Relaxed point defects in La3Ta2N6 (I4/mmm)

Each is one defect in a periodic cell, named by the atoms that it adds and removes. Nearby atoms may have rearranged, and its site needn't be the most stable one. Unless it was free, the lattice is the bulk crystal's, which may come from another functional.

One interstitial He atom (HeLa6N12Ta4), relaxed in r2SCAN with the lattice free:
23
Lattice="4.09 4.0895 0 4.0898 -4.0893 0 -10.2244 10.2232 -10.0869" pbc="T T T"
N -6.143 8.179 -8.426
N -4.098 6.134 -8.348
N -2.053 8.179 -8.268
N -4.098 10.223 -8.349
Ta -4.096 8.18 -8.061
Ta -0.01 8.178 -8.061
La -2.054 6.017 -6.46
La -6.142 6.251 -6.46
N -3.886 4.089 -6.128
N -0.221 4.09 -6.128
He 2.037 4.089 -5.046
N -2.053 2.258 -3.969
N -2.053 5.921 -3.969
La 0.109 0.001 -3.637
La -0.126 4.088 -3.637
Ta 2.038 2.047 -2.036
Ta 2.036 6.132 -2.036
N 2.037 4.089 -1.829
N 2.037 0 -1.67
N -0.008 2.045 -1.748
N 4.082 2.045 -1.747
La -0.002 0.006 -0.005
La 4.076 -0.006 -0.005
